Relaxed structures: P-3m1 TiSe2(0001) on Fm-3m CaF2(111)

9 cells of TiSe2(0001) on 7 of CaF2(111), with [2-1-10] along [2-31]; the film is strained by −4.6% and −4.6% in the plane and +3.4% along its normal. The learned potential PET-MAD placed the film on the substrate, for up to three pairs of terminations. DFT then relaxed up to 6 Å on each side of the interface, with the rest of the substrate held and the rest of the film rigid, and the same atoms of each slab alone.

The interface (42 Ca, 84 F, 36 Se and 18 Ti atoms), relaxed in r2SCAN+rVV10:
180
Lattice="-1.9187 9.9698 0 -7.6747 -6.6465 0 0 0 43.2" pbc="T T F"
F -5.752 -3.321 6.9
F -7.67 0.002 6.9
F -3.833 0.002 6.9
F -9.589 3.325 6.9
F -5.752 3.325 6.9
F -1.914 3.325 6.9
F -3.833 6.649 6.9
Ca -7.673 -2.217 7.709
Ca -3.835 -2.217 7.709
Ca -5.754 1.106 7.709
Ca -1.917 1.106 7.709
Ca -7.673 4.429 7.709
Ca -3.835 4.429 7.709
Ca -1.917 7.753 7.709
F -7.67 -4.431 8.499
F -5.752 -1.108 8.499
F -1.914 -1.108 8.499
F -7.67 2.216 8.499
F -3.833 2.216 8.499
F -5.752 5.539 8.499
F -1.914 5.539 8.499
F -7.674 -2.216 10.041
F -3.837 -2.216 10.041
F -5.756 1.107 10.041
F -1.918 1.107 10.041
F -7.674 4.431 10.041
F -3.837 4.43 10.041
F -1.918 7.754 10.041
Ca -7.678 -4.432 10.825
Ca -5.76 -1.108 10.825
Ca -1.922 -1.108 10.825
Ca -7.678 2.215 10.825
Ca -3.841 2.215 10.825
Ca -5.76 5.538 10.825
Ca -1.922 5.538 10.825
F -5.756 -3.325 11.614
F -7.675 -0.002 11.614
F -3.837 -0.002 11.614
F -5.756 3.322 11.614
F -1.919 3.322 11.614
F -3.837 6.645 11.614
F -1.919 9.968 11.614
F -7.675 -4.431 13.185
F -5.756 -1.108 13.185
F -1.919 -1.108 13.185
F -7.675 2.216 13.185
F -3.837 2.216 13.185
F -5.756 5.539 13.185
F -1.919 5.539 13.185
Ca -5.756 -3.323 13.969
Ca -7.675 0 13.969
Ca -3.837 0 13.969
Ca 0 0 13.969
Ca -5.756 3.323 13.969
Ca -1.919 3.323 13.969
Ca -3.837 6.646 13.969
F -7.675 -2.216 14.752
F -3.837 -2.216 14.752
F -5.756 1.108 14.752
F -1.919 1.108 14.752
F -7.675 4.431 14.752
F -3.837 4.431 14.752
F -1.919 7.754 14.752
F -5.756 -3.323 16.318
F -7.675 0 16.318
F -3.837 0 16.318
F 0 0 16.318
F -5.756 3.323 16.318
F -1.919 3.323 16.318
F -3.837 6.646 16.318
Ca -7.675 -2.216 17.102
Ca -3.837 -2.216 17.102
Ca -5.756 1.108 17.102
Ca -1.919 1.108 17.102
Ca -7.675 4.431 17.102
Ca -3.837 4.431 17.102
Ca -1.919 7.754 17.102
F -7.675 -4.431 17.885
F -5.756 -1.108 17.885
F -1.919 -1.108 17.885
F -7.675 2.216 17.885
F -3.837 2.216 17.885
F -5.756 5.539 17.885
F -1.919 5.539 17.885
F -7.673 -2.215 19.447
F -3.838 -2.216 19.447
F -5.756 1.107 19.446
F -1.918 1.107 19.446
F -7.676 4.432 19.447
F -3.838 4.432 19.446
F -1.918 7.754 19.448
Ca -7.676 -4.428 20.23
Ca -5.755 -1.108 20.23
Ca -1.921 -1.108 20.229
Ca -7.673 2.216 20.229
Ca -3.837 2.216 20.23
Ca -5.758 5.538 20.23
Ca -1.919 5.538 20.229
F -5.756 -3.323 21.018
F -7.674 0 21.013
F -3.838 0.001 21.012
F -0.001 0.001 21.011
F -5.755 3.324 21.011
F -1.92 3.323 21.011
F -3.838 6.646 21.012
F -7.685 -4.428 22.556
F -5.752 -1.103 22.558
F -1.926 -1.107 22.555
F -7.668 2.222 22.554
F -3.838 2.219 22.553
F -5.752 5.532 22.557
F -1.917 5.529 22.555
Ca -7.666 0 23.336
Ca -3.839 0 23.347
Ca -0.004 0.007 23.33
Ca -5.754 3.325 23.345
Ca -1.92 3.324 23.348
Ca -3.841 6.639 23.336
Ca -5.757 -3.321 23.354
F -7.665 -2.211 24.119
F -3.838 -2.231 24.115
F -5.749 1.122 24.121
F -1.937 1.104 24.117
F -7.688 4.444 24.108
F -3.829 4.423 24.131
F -1.913 7.752 24.067
Se -5.887 -3.211 26.988
Se -3.321 -0.988 27
Se -6.54 0.11 27.002
Se -0.762 1.215 27.005
Se -3.972 2.328 26.979
Se -7.171 3.424 27.007
Se -1.419 4.55 26.995
Se -4.61 5.662 26.995
Se -2.052 7.87 27.038
Ti -6.512 -5.051 28.596
Ti -3.966 -2.819 28.59
Ti -7.171 -1.73 28.59
Ti -1.407 -0.608 28.613
Ti -4.614 0.498 28.583
Ti -7.807 1.594 28.614
Ti -2.046 2.705 28.579
Ti -5.241 3.819 28.581
Ti -2.692 6.034 28.605
Se -7.805 -3.563 30.172
Se -5.247 -1.345 30.171
Se -8.443 -0.248 30.191
Se -2.69 0.878 30.178
Se -5.874 1.977 30.179
Se -9.075 3.09 30.195
Se -3.329 4.186 30.175
Se -6.518 5.301 30.173
Se -3.973 7.517 30.189
Se -5.843 -3.196 33.283
Se -3.285 -0.98 33.283
Se -6.483 0.128 33.283
Se -0.727 1.235 33.283
Se -3.925 2.343 33.283
Se -7.122 3.451 33.283
Se -1.366 4.559 33.283
Se -4.564 5.666 33.283
Se -2.006 7.882 33.283
Ti -6.487 -5.053 34.863
Ti -3.929 -2.837 34.863
Ti -7.126 -1.729 34.863
Ti -1.37 -0.622 34.863
Ti -4.568 0.486 34.863
Ti -7.766 1.594 34.863
Ti -2.01 2.702 34.863
Ti -5.208 3.809 34.863
Ti -2.649 6.025 34.863
Se -7.761 -3.567 36.443
Se -5.203 -1.352 36.443
Se -8.401 -0.244 36.443
Se -2.645 0.864 36.443
Se -5.843 1.971 36.443
Se -9.04 3.079 36.443
Se -3.284 4.187 36.443
Se -6.482 5.295 36.443
Se -3.924 7.51 36.443

The strained slab of P-3m1 TiSe2(0001) alone (36 Se and 18 Ti atoms), relaxed in r2SCAN+rVV10:
54
Lattice="-1.9187 9.9698 0 -7.6747 -6.6465 0 0 0 22.4" pbc="T T F"
Se -5.891 -3.229 6.414
Se -3.334 -1.014 6.413
Se -6.531 0.094 6.414
Se -0.776 1.202 6.414
Se -3.973 2.31 6.414
Se -7.171 3.418 6.414
Se -1.414 4.525 6.414
Se -4.612 5.633 6.414
Se -2.054 7.848 6.414
Ti -6.531 -5.066 8.009
Ti -3.975 -2.849 8.009
Ti -7.173 -1.743 8.009
Ti -1.416 -0.635 8.009
Ti -4.614 0.473 8.009
Ti -7.812 1.58 8.009
Ti -2.054 2.688 8.009
Ti -5.252 3.796 8.009
Ti -2.696 6.012 8.009
Se -7.808 -3.583 9.594
Se -5.249 -1.368 9.594
Se -8.447 -0.26 9.594
Se -2.691 0.848 9.594
Se -5.888 1.955 9.594
Se -9.087 3.063 9.594
Se -3.331 4.172 9.594
Se -6.529 5.279 9.594
Se -3.97 7.494 9.594
Se -5.886 -3.198 12.683
Se -3.328 -0.983 12.683
Se -6.525 0.125 12.683
Se -0.769 1.233 12.683
Se -3.967 2.34 12.683
Se -7.165 3.448 12.683
Se -1.409 4.556 12.683
Se -4.607 5.664 12.683
Se -2.048 7.879 12.683
Ti -6.529 -5.055 14.262
Ti -3.971 -2.84 14.262
Ti -7.169 -1.732 14.262
Ti -1.413 -0.624 14.262
Ti -4.611 0.483 14.262
Ti -7.809 1.591 14.262
Ti -2.052 2.699 14.262
Ti -5.25 3.807 14.262
Ti -2.692 6.022 14.262
Se -7.804 -3.57 15.842
Se -5.246 -1.354 15.842
Se -8.444 -0.247 15.842
Se -2.688 0.861 15.842
Se -5.885 1.969 15.842
Se -9.083 3.077 15.842
Se -3.327 4.184 15.842
Se -6.525 5.292 15.842
Se -3.967 7.508 15.842
